Relaxed structures from a DFT study of Si on In's site next to a vacancy of Ga in InGaAs2 (P-4m2)

They can include metastable forms and reference structures, such as a clean host or a free molecule. Learned potentials proposed many of the starting structures, and made any amorphous part.

A periodic cell (As128Ga63In63Si, charge -2), relaxed in DD-r2SCAN (8% exact exchange):
255
Lattice="-16.578 0 11.8196 16.578 0 11.8196 0 16.578 -11.8196" pbc="T T T"
As 0.101 14.742 -10.283
As 2.071 16.37 -7.684
As -2.045 16.567 -7.502
In 0.133 12.424 -6.003
In -4.082 12.463 -5.965
In 0.012 8.303 -5.909
In -8.291 16.576 -5.901
In 8.258 16.574 -5.928
As 0.012 14.507 -4.376
As 4.138 14.506 -4.377
As -0.001 6.222 -4.314
As -4.126 10.387 -4.344
As -0.001 10.385 -4.332
As 4.142 10.386 -4.338
As -8.3 14.507 -4.304
As -4.135 14.508 -4.327
As 8.29 14.506 -4.321
Ga -2.074 6.23 -2.959
Ga -6.197 10.373 -2.973
Ga -2.058 10.369 -2.971
Ga 2.073 10.361 -2.976
Ga 6.2 10.363 -2.97
Ga -6.208 14.506 -2.964
Ga -2.034 14.509 -2.996
Ga 2.075 14.507 -3.009
Ga 6.186 14.505 -2.996
Ga 10.356 14.505 -2.957
Ga 2.072 6.216 -2.95
Ga -10.37 14.503 -2.922
As -2.074 8.297 -1.596
As 2.073 8.291 -1.595
As -6.209 12.435 -1.6
As -2.064 12.442 -1.609
As 2.073 12.438 -1.615
As 6.21 12.438 -1.609
As -10.438 16.571 -1.559
As -2.072 16.573 -1.605
As 2.076 16.573 -1.612
As 6.224 16.572 -1.608
In -0.006 4.083 -0.006
In 4.148 4.115 0.026
In -8.29 8.299 0.003
In -4.145 8.292 0
In 0.001 8.26 -0.002
In 4.145 8.284 0.002
In 8.288 8.287 0.003
In -8.285 12.44 -0.003
In -4.131 12.438 -0.011
In 0.009 12.423 -0.015
In 4.138 12.433 -0.015
In 8.276 12.435 -0.008
In 12.433 12.437 -0.004
Si 16.514 16.528 0.016
In -8.324 16.564 -0.001
In -4.147 16.575 -0.011
In 4.145 16.576 -0.016
In 12.456 16.571 0.023
In -12.393 12.542 0.107
In -12.461 16.44 0.15
As 0.004 1.897 1.46
As -4.164 2.076 1.593
As 4.141 2.051 1.603
As -8.298 6.218 1.601
As -4.148 6.219 1.599
As 0 6.171 1.587
As 4.144 6.213 1.596
As 8.291 6.213 1.6
As 0.003 10.348 1.589
As -12.445 10.374 1.608
As -8.287 10.367 1.601
As -4.14 10.367 1.594
As 4.142 10.365 1.592
As 8.281 10.366 1.597
As 12.438 10.368 1.597
As -8.26 14.502 1.599
As -4.126 14.506 1.592
As 0.007 14.501 1.585
As 4.139 14.505 1.589
As 8.269 14.507 1.594
As 12.403 14.502 1.596
As -12.591 14.475 1.804
Ga 14.559 14.577 2.825
Ga -2.066 2 2.909
Ga 10.363 10.369 2.95
Ga 14.535 10.411 2.943
Ga -10.406 14.497 2.86
Ga 2.091 1.934 3.02
Ga -10.375 6.215 2.973
Ga -6.224 6.218 2.959
Ga -2.068 6.198 2.954
Ga 2.071 6.202 2.96
Ga 6.214 6.211 2.963
Ga 10.366 6.213 2.962
Ga -10.378 10.381 2.959
Ga -6.215 10.373 2.958
Ga -2.068 10.357 2.955
Ga 2.072 10.36 2.958
Ga 6.208 10.37 2.965
Ga -6.2 14.506 2.951
Ga -2.058 14.504 2.951
Ga 2.071 14.501 2.954
Ga 6.201 14.506 2.961
Ga 10.34 14.507 2.952
Ga -14.492 10.429 3.062
As -14.507 12.605 4.124
As -6.221 4.143 4.32
As -2.044 4.101 4.272
As 2.047 4.112 4.269
As 6.21 4.137 4.316
As -10.366 8.291 4.318
As -6.218 8.293 4.317
As -2.067 8.279 4.314
As 2.07 8.286 4.314
As 6.213 8.292 4.319
As 10.364 8.293 4.313
As -10.374 12.448 4.311
As -6.206 12.443 4.333
As -2.067 12.433 4.321
As 2.074 12.434 4.325
As 6.202 12.443 4.339
As 10.367 12.438 4.319
As 14.568 12.503 4.259
As -10.379 16.552 4.31
As -6.214 16.575 4.325
As 2.071 16.57 4.323
As 6.203 16.575 4.333
In 0.133 0.018 5.826
In 4.027 0.012 5.816
In -12.55 12.429 5.806
In -4.12 0 5.893
In -12.455 4.117 5.948
In -8.294 4.137 5.92
In -4.119 4.124 5.883
In 0.011 4.126 5.906
In 4.115 4.118 5.891
In 8.28 4.139 5.91
In 12.443 4.137 5.923
In -12.443 8.295 5.915
In -8.298 8.29 5.91
In -4.143 8.288 5.908
In 0.003 8.291 5.918
In 4.14 8.293 5.917
In 8.291 8.292 5.909
In 12.448 8.303 5.898
In -8.316 12.435 5.894
In -4.133 12.449 5.932
In 0.002 12.428 5.922
In 8.294 12.438 5.915
In -0.001 16.573 5.921
In 4.132 16.569 5.939
In 4.128 12.455 5.952
As 4.144 2.049 7.488
As -8.306 2.066 7.519
As -4.143 2.068 7.5
As -0.002 2.053 7.495
As 8.292 2.065 7.502
As 12.454 2.06 7.532
As -12.433 6.214 7.51
As -8.289 6.215 7.508
As -4.134 6.204 7.489
As 0 6.21 7.499
As 4.135 6.204 7.491
As 8.286 6.216 7.502
As 12.432 6.226 7.498
As -8.292 10.364 7.502
As -4.143 10.36 7.507
As 0.008 10.361 7.52
As 4.142 10.363 7.518
As 8.293 10.362 7.505
As -4.116 14.527 7.544
As 0.002 14.504 7.522
As -12.48 2.042 7.565
As 4.102 14.526 7.57
Ga 2.074 2.076 8.85
Ga -14.562 2.045 8.949
Ga -10.381 2.051 8.894
Ga -6.218 2.068 8.863
Ga -2.062 2.071 8.857
Ga 6.206 2.071 8.852
Ga 10.359 2.074 8.865
Ga 14.533 2.086 8.895
Ga -10.362 6.209 8.875
Ga -6.21 6.209 8.859
Ga -2.067 6.219 8.866
Ga 2.071 6.224 8.87
Ga 6.207 6.217 8.861
Ga 10.359 6.225 8.862
Ga -6.225 10.358 8.862
Ga -2.072 10.362 8.872
Ga 2.078 10.382 8.903
Ga 6.221 10.367 8.877
Ga -2.036 14.493 8.917
Ga 2.019 14.493 8.962
As -6.235 -0.001 10.225
As 10.392 0.002 10.227
As -14.503 4.15 10.242
As -10.365 4.139 10.236
As -6.216 4.142 10.227
As -2.071 4.145 10.225
As 2.071 4.146 10.225
As 6.212 4.142 10.222
As 10.354 4.15 10.224
As 14.497 4.163 10.229
As -10.362 8.29 10.225
As -6.213 8.284 10.225
As -2.063 8.289 10.232
As 2.076 8.292 10.237
As 6.212 8.285 10.227
As 10.363 8.299 10.22
As -6.221 12.431 10.224
As -2.053 12.419 10.249
As 6.206 12.425 10.241
As 2.096 12.427 10.295
As 1.911 16.567 10.419
In 0.006 0.001 11.804
In 8.297 -0.002 11.811
In -8.289 4.134 11.828
In -4.141 4.146 11.822
In 4.141 4.148 11.821
In 8.279 4.149 11.822
In 12.422 4.149 11.822
In 0.001 4.166 11.822
In -4.14 8.296 11.823
In 4.147 8.317 11.843
In 0.007 8.358 11.843
In 0.005 12.582 11.879
As -8.29 2.062 13.419
As -4.141 2.068 13.413
As 0.001 2.076 13.407
As 4.14 2.066 13.411
As 8.275 2.07 13.415
As -4.14 6.219 13.418
As 0.005 6.244 13.411
As 4.143 6.216 13.416
As 0.031 10.437 13.422
Ga -10.371 2.043 14.786
Ga -6.216 2.063 14.774
Ga -2.067 2.074 14.773
Ga 2.069 2.062 14.777
Ga 6.203 2.067 14.784
Ga 10.345 2.069 14.779
Ga -2.063 6.236 14.779
Ga 2.074 6.211 14.786
As -2.068 -0.001 16.138
As 10.357 -0.001 16.141
As -6.212 4.136 16.144
As -2.07 4.149 16.136
As 2.073 4.128 16.14
As -2.06 8.317 16.125
As 2.073 8.272 16.131
As 6.199 4.132 16.158
In -4.142 -0.001 17.736
In 0.002 4.149 17.734
As 0 2.072 19.333
As -1.946 0.023 22.151

A periodic cell (As128Ga63In63Si, charge -1, net moment 1 μB), relaxed in r2SCAN:
255
Lattice="-16.6121 0 11.8449 16.6121 0 11.8449 0 16.6121 -11.8449" pbc="T T T"
As 0.105 14.775 -10.31
As 2.106 16.402 -7.729
As -2.048 16.602 -7.53
In -4.088 12.488 -5.978
In 0.135 12.479 -6.041
In 0.009 8.32 -5.925
In -8.309 16.61 -5.912
As -4.136 10.411 -4.355
As 0.013 10.423 -4.366
As 0.023 14.541 -4.39
As 4.149 14.537 -4.384
As 0 6.238 -4.324
As 4.151 10.401 -4.344
As -8.325 14.538 -4.306
As -4.146 14.538 -4.339
As 8.312 14.537 -4.323
Ga -2.078 6.248 -2.968
Ga 2.077 6.236 -2.96
Ga -6.214 10.395 -2.978
Ga -2.057 10.403 -2.992
Ga 2.076 10.387 -2.985
Ga 6.217 10.386 -2.973
Ga -6.227 14.537 -2.968
Ga -2.044 14.54 -3.006
Ga 2.086 14.538 -3.01
Ga 6.202 14.536 -2.998
Ga 10.382 14.536 -2.958
Ga -10.406 14.536 -2.926
As -2.07 8.325 -1.612
As 2.077 8.313 -1.603
As -6.224 12.463 -1.602
As -2.065 12.471 -1.619
As 2.078 12.465 -1.62
As 6.223 12.465 -1.613
As -6.25 16.61 -1.595
As -2.073 16.606 -1.615
As 2.08 16.608 -1.618
As 6.237 16.606 -1.612
As -10.468 16.598 -1.545
In -0.009 4.099 -0.01
In 4.157 4.143 0.017
In -4.164 4.16 0.001
In -8.303 8.309 0
In -4.147 8.313 -0.007
In 0.001 8.28 -0.004
In 4.153 8.307 -0.001
In 8.306 8.307 0.002
In -8.302 12.459 0.006
In -4.138 12.464 -0.011
In 0.009 12.451 -0.014
In 4.146 12.46 -0.014
In 8.293 12.462 -0.007
In 12.453 12.46 -0.004
In -8.342 16.605 0.007
In -4.154 16.61 -0.012
In 4.154 16.61 -0.015
In 12.477 16.61 0.023
Si 16.536 16.568 0.016
In -12.463 12.489 0.085
In -12.537 16.542 0.137
As 0.002 1.907 1.461
As -4.175 2.083 1.597
As 4.151 2.082 1.618
As -8.314 6.228 1.604
As -4.156 6.236 1.599
As -0.001 6.187 1.589
As 4.153 6.232 1.6
As 8.309 6.229 1.604
As -12.464 10.363 1.619
As -8.297 10.382 1.605
As -4.144 10.389 1.595
As 0.004 10.37 1.592
As 4.152 10.388 1.597
As 8.299 10.389 1.601
As 12.463 10.389 1.602
As -8.291 14.532 1.607
As -4.144 14.537 1.595
As 0.002 14.532 1.589
As 4.145 14.535 1.593
As 8.286 14.537 1.599
As 12.426 14.533 1.596
As -12.513 14.498 1.747
Ga 14.584 14.609 2.82
Ga -2.073 2.012 2.911
Ga 2.088 1.953 3.02
Ga -10.394 6.225 2.977
Ga -6.236 6.232 2.963
Ga -2.074 6.214 2.958
Ga 2.074 6.218 2.962
Ga 6.228 6.226 2.967
Ga 10.388 6.226 2.967
Ga -10.384 10.395 2.965
Ga -6.219 10.392 2.966
Ga -2.069 10.379 2.96
Ga 2.077 10.381 2.963
Ga 6.221 10.391 2.97
Ga 10.383 10.39 2.957
Ga -10.386 14.526 2.963
Ga -6.216 14.536 2.969
Ga -2.067 14.535 2.959
Ga 2.073 14.532 2.96
Ga 6.212 14.537 2.967
Ga 10.36 14.538 2.961
Ga -14.523 10.436 3.056
As -14.495 12.634 4.098
As -2.051 4.112 4.278
As 2.049 4.124 4.278
As 6.224 4.147 4.324
As -6.236 4.151 4.33
As -10.384 8.305 4.327
As -6.228 8.309 4.325
As -2.071 8.297 4.32
As 2.074 8.303 4.32
As 6.227 8.31 4.327
As 10.383 8.311 4.323
As -10.382 12.454 4.345
As -6.212 12.466 4.342
As -2.07 12.459 4.328
As 2.079 12.46 4.331
As 6.217 12.469 4.346
As 10.391 12.465 4.328
As 14.602 12.53 4.253
As -10.391 16.604 4.343
As 2.076 16.605 4.33
As 6.218 16.61 4.34
In 0.135 0.002 5.817
In 4.036 0.018 5.841
In -12.569 12.45 5.834
In -4.128 0.001 5.905
In 8.296 0 5.921
In -8.315 4.143 5.936
In -4.13 4.134 5.895
In 0.006 4.138 5.916
In 4.123 4.128 5.901
In 12.471 4.147 5.936
In 8.301 4.151 5.92
In -12.466 8.31 5.925
In -8.31 8.304 5.922
In -4.15 8.304 5.92
In 0.003 8.306 5.927
In 4.148 8.308 5.927
In 8.305 8.312 5.924
In 12.471 8.32 5.909
In -8.309 12.456 5.925
In -4.134 12.475 5.948
In 0.004 12.454 5.933
In 8.311 12.465 5.929
In 0.001 16.608 5.932
In 4.141 16.606 5.947
In -12.48 4.128 5.958
In 4.138 12.48 5.961
As 0.008 2.047 7.492
As -8.331 2.065 7.544
As -4.154 2.072 7.515
As 4.153 2.059 7.507
As 8.312 2.076 7.523
As 12.48 2.066 7.549
As -12.457 6.227 7.526
As -8.304 6.227 7.524
As -4.142 6.216 7.505
As 0 6.222 7.514
As 4.144 6.217 7.505
As 8.305 6.231 7.517
As 12.459 6.241 7.513
As -8.306 10.378 7.524
As -4.152 10.38 7.524
As 0.004 10.38 7.533
As 4.147 10.384 7.534
As 8.304 10.389 7.528
As 0 14.535 7.537
As -12.509 2.046 7.58
As -4.123 14.559 7.562
As 4.107 14.557 7.584
Ga -10.414 2.059 8.92
Ga -6.235 2.073 8.883
Ga -2.063 2.068 8.864
Ga 2.077 2.078 8.866
Ga 6.222 2.074 8.873
Ga 10.384 2.082 8.887
Ga 14.562 2.096 8.913
Ga -10.382 6.227 8.89
Ga -6.221 6.222 8.877
Ga -2.071 6.229 8.882
Ga 2.075 6.23 8.884
Ga 6.222 6.225 8.874
Ga 10.382 6.238 8.879
Ga -6.233 10.377 8.884
Ga -2.077 10.379 8.89
Ga 2.076 10.39 8.912
Ga 6.223 10.384 8.9
Ga -2.041 14.524 8.937
Ga -14.596 2.063 8.958
Ga 2.022 14.522 8.972
As 10.413 0.004 10.248
As -2.07 4.146 10.237
As -6.226 4.151 10.247
As 2.075 4.152 10.243
As 6.225 4.15 10.241
As 10.376 4.161 10.246
As 14.526 4.177 10.248
As -10.382 8.309 10.245
As -6.224 8.299 10.247
As 6.229 8.298 10.246
As 10.388 8.316 10.239
As -6.236 12.456 10.245
As -14.535 4.165 10.261
As -10.384 4.151 10.256
As -2.069 8.304 10.252
As 2.078 8.303 10.255
As -2.066 12.443 10.266
As 2.073 12.446 10.304
As 6.215 12.458 10.275
As 1.893 16.605 10.428
In 0.007 0.001 11.83
In 8.314 -0.001 11.838
In 4.15 4.15 11.843
In -4.144 4.153 11.842
In 0.002 4.173 11.845
In 8.297 4.155 11.846
In -4.148 8.312 11.849
In -8.302 4.149 11.851
In 4.157 8.31 11.856
In 0.005 8.37 11.865
In -0.016 12.607 11.905
As -8.301 2.073 13.449
As -4.145 2.073 13.439
As 0.002 2.08 13.435
As 4.148 2.068 13.441
As 8.292 2.074 13.444
As -4.148 6.23 13.445
As 4.152 6.22 13.445
As 0.004 6.256 13.439
As 0.031 10.457 13.448
Ga -10.38 2.053 14.817
Ga -6.221 2.07 14.807
Ga -2.069 2.079 14.803
Ga 2.073 2.068 14.806
Ga 6.216 2.072 14.814
Ga 10.364 2.075 14.811
Ga -2.068 6.246 14.808
Ga 2.077 6.223 14.812
Ga -2.048 10.424 14.79
As -6.222 0 16.179
As -2.071 0 16.17
As 10.38 0 16.175
As -6.221 4.146 16.177
As 2.078 4.139 16.172
As 6.213 4.139 16.191
As -2.074 4.158 16.168
As -2.066 8.332 16.157
As 2.078 8.289 16.166
In -4.145 0.001 17.776
In 0.002 4.161 17.769
As -0.004 2.079 19.371
As -1.956 0.026 22.197

A periodic cell (As128Ga63In63Si, charge -2), relaxed in r2SCAN:
255
Lattice="-16.6121 0 11.8449 16.6121 0 11.8449 0 16.6121 -11.8449" pbc="T T T"
As 0.103 14.774 -10.303
As 2.076 16.4 -7.705
As -2.049 16.601 -7.519
In 0.135 12.45 -6.017
In -4.09 12.489 -5.978
In 0.012 8.32 -5.921
In -8.308 16.61 -5.914
In 8.275 16.608 -5.941
As -4.135 10.409 -4.352
As 0.013 14.537 -4.385
As 4.146 14.536 -4.386
As -0.001 6.235 -4.322
As 0 10.407 -4.342
As 4.15 10.408 -4.347
As -8.317 14.537 -4.312
As -4.143 14.538 -4.336
As 8.307 14.536 -4.33
Ga -2.079 6.243 -2.965
Ga 2.077 6.229 -2.956
Ga -6.21 10.395 -2.98
Ga -2.062 10.391 -2.978
Ga 2.077 10.382 -2.983
Ga 6.213 10.384 -2.976
Ga -6.221 14.536 -2.971
Ga -2.038 14.539 -3.003
Ga 2.08 14.537 -3.016
Ga 6.198 14.535 -3.003
Ga 10.378 14.535 -2.964
Ga -10.392 14.533 -2.928
As -2.078 8.315 -1.601
As 2.077 8.308 -1.599
As -6.221 12.46 -1.604
As -2.068 12.468 -1.614
As 2.078 12.464 -1.62
As 6.223 12.464 -1.614
As -10.461 16.604 -1.562
As -2.077 16.607 -1.61
As 2.08 16.607 -1.617
As 6.237 16.606 -1.613
In -0.006 4.092 -0.006
In 4.156 4.124 0.026
In -8.307 8.316 0.003
In -4.153 8.309 0
In 0.001 8.276 -0.001
In 4.153 8.301 0.002
In 8.305 8.304 0.003
In 0.009 12.449 -0.015
In -8.303 12.466 -0.003
In -4.139 12.464 -0.011
In 4.146 12.459 -0.015
In 8.293 12.461 -0.008
In 12.458 12.462 -0.004
In -8.341 16.598 -0.001
In -4.156 16.609 -0.011
In 4.154 16.61 -0.016
In 12.481 16.606 0.023
Si 16.548 16.562 0.017
In -12.419 12.569 0.108
In -12.487 16.472 0.152
As 0.004 1.901 1.464
As -4.172 2.081 1.597
As 4.15 2.055 1.608
As -8.316 6.231 1.605
As -4.157 6.232 1.603
As 0 6.184 1.591
As 4.153 6.225 1.6
As 8.308 6.226 1.605
As -12.47 10.396 1.612
As -8.304 10.389 1.605
As -4.148 10.388 1.598
As 0.003 10.369 1.593
As 4.151 10.387 1.597
As 8.298 10.388 1.601
As 12.464 10.389 1.602
As -8.278 14.532 1.604
As -4.135 14.536 1.597
As 0.007 14.531 1.589
As 4.147 14.535 1.593
As 8.286 14.537 1.599
As 12.429 14.531 1.6
As -12.621 14.504 1.814
Ga 14.588 14.608 2.83
Ga -2.071 2.003 2.915
Ga 14.565 10.433 2.949
Ga -10.429 14.527 2.867
Ga 2.095 1.937 3.025
Ga -10.396 6.227 2.979
Ga -6.237 6.231 2.965
Ga -2.072 6.211 2.961
Ga 2.076 6.215 2.966
Ga 6.227 6.223 2.969
Ga 10.388 6.226 2.968
Ga -10.399 10.402 2.965
Ga -6.227 10.395 2.965
Ga -2.072 10.378 2.961
Ga 2.077 10.381 2.964
Ga 6.22 10.391 2.972
Ga 10.384 10.391 2.956
Ga -6.213 14.536 2.957
Ga -2.062 14.534 2.957
Ga 2.075 14.531 2.961
Ga 6.213 14.536 2.968
Ga 10.361 14.537 2.959
Ga -14.521 10.45 3.068
As -14.535 12.633 4.129
As -2.048 4.108 4.28
As 2.051 4.119 4.277
As 6.222 4.145 4.324
As -6.234 4.151 4.328
As -10.387 8.308 4.326
As -6.231 8.31 4.326
As -2.071 8.296 4.322
As 2.074 8.303 4.322
As 6.226 8.309 4.327
As 10.385 8.31 4.321
As -10.395 12.474 4.319
As -6.219 12.468 4.341
As -2.071 12.459 4.329
As 2.079 12.46 4.333
As 6.215 12.469 4.347
As 10.389 12.463 4.327
As 14.599 12.53 4.267
As -10.402 16.586 4.318
As -6.227 16.609 4.333
As 2.075 16.604 4.332
As 6.216 16.609 4.341
In 0.135 0.018 5.838
In 4.034 0.012 5.828
In -12.576 12.454 5.818
In -4.129 0 5.905
In -8.312 4.145 5.933
In -4.128 4.132 5.895
In 0.011 4.135 5.918
In 4.123 4.126 5.903
In 8.298 4.148 5.922
In 12.469 4.145 5.936
In -12.468 8.312 5.927
In -8.315 8.307 5.923
In -4.152 8.305 5.92
In 0.004 8.308 5.931
In 4.148 8.31 5.93
In 8.309 8.31 5.922
In 12.473 8.32 5.91
In -8.333 12.46 5.907
In -4.142 12.475 5.945
In 0.002 12.454 5.935
In 8.312 12.464 5.928
In -0.001 16.607 5.933
In -12.481 4.125 5.962
In 4.137 12.481 5.965
In 4.141 16.603 5.952
As -8.324 2.07 7.536
As -4.152 2.073 7.517
As -0.001 2.057 7.51
As 4.152 2.053 7.504
As 8.309 2.069 7.519
As 12.48 2.064 7.55
As -12.458 6.227 7.527
As -8.306 6.228 7.525
As -4.143 6.216 7.506
As 0 6.222 7.516
As 4.143 6.216 7.507
As 8.303 6.23 7.518
As 12.458 6.239 7.515
As -8.31 10.386 7.519
As -4.152 10.382 7.524
As 0.008 10.382 7.537
As 4.151 10.384 7.536
As 8.31 10.383 7.522
As 0.002 14.534 7.539
As -12.507 2.046 7.582
As -4.124 14.557 7.561
As 4.11 14.556 7.588
Ga -10.403 2.055 8.914
Ga -6.231 2.073 8.882
Ga -2.066 2.075 8.875
Ga 2.078 2.081 8.869
Ga 6.219 2.075 8.871
Ga 10.38 2.079 8.884
Ga 14.563 2.09 8.915
Ga -10.384 6.222 8.894
Ga -6.223 6.222 8.878
Ga -2.072 6.232 8.885
Ga 2.076 6.237 8.888
Ga 6.22 6.23 8.879
Ga 10.38 6.238 8.881
Ga -6.238 10.379 8.881
Ga -2.076 10.383 8.891
Ga 2.082 10.404 8.922
Ga 6.234 10.389 8.896
Ga -2.04 14.523 8.936
Ga -14.592 2.049 8.969
Ga 2.022 14.522 8.982
As -6.248 -0.001 10.247
As 10.414 0.002 10.248
As -6.229 4.15 10.248
As -2.075 4.153 10.245
As 2.076 4.155 10.245
As 6.225 4.151 10.242
As 10.375 4.159 10.245
As -10.383 8.308 10.245
As -6.226 8.301 10.246
As 6.225 8.302 10.248
As 10.385 8.316 10.241
As -6.234 12.457 10.244
As -10.387 4.147 10.257
As -14.533 4.159 10.264
As 14.527 4.172 10.25
As -2.067 8.307 10.253
As 2.08 8.309 10.258
As -2.057 12.444 10.27
As 2.1 12.452 10.317
As 6.217 12.451 10.263
As 1.915 16.601 10.442
In 0.006 0.001 11.829
In 8.314 -0.002 11.837
In -4.149 4.154 11.847
In 0.002 4.175 11.847
In 4.15 4.156 11.847
In 8.295 4.157 11.847
In 12.448 4.157 11.847
In -4.148 8.313 11.849
In -8.306 4.142 11.853
In 4.156 8.334 11.868
In 0.007 8.376 11.869
In 0.004 12.609 11.905
As -8.307 2.066 13.448
As -4.149 2.073 13.442
As 0.002 2.08 13.436
As 4.148 2.07 13.441
As 8.292 2.074 13.444
As -4.149 6.232 13.447
As 4.151 6.229 13.445
As 0.005 6.258 13.441
As 0.032 10.46 13.453
Ga -10.392 2.047 14.818
Ga -6.229 2.067 14.806
Ga -2.071 2.078 14.804
Ga 2.073 2.066 14.808
Ga 6.216 2.071 14.816
Ga 10.366 2.073 14.81
Ga -2.067 6.249 14.81
Ga 2.078 6.224 14.817
As -2.072 0 16.172
As 10.379 -0.001 16.174
As -6.224 4.144 16.178
As 2.077 4.137 16.173
As 6.212 4.14 16.191
As -2.074 4.158 16.169
As -2.064 8.334 16.158
As 2.078 8.29 16.165
In -4.151 -0.001 17.773
In 0.002 4.158 17.772
As 0 2.076 19.375
As -1.95 0.023 22.199
